Relaxed crystal structures

NaRh6Si4 (P-6m2), relaxed in r2SCAN:
{"group": "P-6m2", "cell": {"a": 6.998, "c": 3.677}, "sites": [["Na", "1a", 0, 0, 0], ["Rh", "3j", 0.5337, 0.4663, 0], ["Rh", "3k", 0.1967, 0.8033, 0.5], ["Si", "1c", "1/3", "2/3", 0], ["Si", "3k", 0.8, 0.2, 0.5]]}

NaRh6Si3B (P-6m2), relaxed in r2SCAN:
{"group": "P-6m2", "cell": {"a": 6.862, "c": 3.655}, "sites": [["Na", "1a", 0, 0, 0], ["Rh", "3j", 0.5286, 0.4714, 0], ["Rh", "3k", 0.2013, 0.7987, 0.5], ["B", "1c", "1/3", "2/3", 0], ["Si", "3k", 0.8015, 0.1985, 0.5]]}

NaRh6SiP3 (P-6m2), relaxed in r2SCAN:
{"group": "P-6m2", "cell": {"a": 7.009, "c": 3.589}, "sites": [["Na", "1a", 0, 0, 0], ["Rh", "3j", 0.5363, 0.4637, 0], ["Rh", "3k", 0.1955, 0.8045, 0.5], ["Si", "1c", "1/3", "2/3", 0], ["P", "3k", 0.8117, 0.1883, 0.5]]}

TiRh6Si4 (P-6m2), relaxed in r2SCAN:
{"group": "P-6m2", "cell": {"a": 6.942, "c": 3.651}, "sites": [["Ti", "1a", 0, 0, 0], ["Rh", "3j", 0.5328, 0.4672, 0], ["Rh", "3k", 0.1926, 0.8074, 0.5], ["Si", "1c", "1/3", "2/3", 0], ["Si", "3k", 0.8033, 0.1967, 0.5]]}

NaRh6AlSi3 (P-6m2), relaxed in r2SCAN:
{"group": "P-6m2", "cell": {"a": 7.091, "c": 3.632}, "sites": [["Na", "1a", 0, 0, 0], ["Rh", "3j", 0.5364, 0.4636, 0], ["Rh", "3k", 0.1922, 0.8078, 0.5], ["Al", "1c", "1/3", "2/3", 0], ["Si", "3k", 0.8008, 0.1992, 0.5]]}

ZrRh6Si3P (P-6m2), relaxed in r2SCAN:
{"group": "P-6m2", "cell": {"a": 6.88, "c": 3.757}, "sites": [["Zr", "1a", 0, 0, 0], ["Rh", "3j", 0.5296, 0.4704, 0], ["Rh", "3k", 0.1959, 0.8041, 0.5], ["P", "1c", "1/3", "2/3", 0], ["Si", "3k", 0.8028, 0.1972, 0.5]]}

ScRh6Si3P (P-6m2), relaxed in r2SCAN:
{"group": "P-6m2", "cell": {"a": 6.914, "c": 3.718}, "sites": [["Sc", "1a", 0, 0, 0], ["Rh", "3j", 0.5309, 0.4691, 0], ["Rh", "3k", 0.1971, 0.8029, 0.5], ["P", "1c", "1/3", "2/3", 0], ["Si", "3k", 0.8039, 0.1961, 0.5]]}
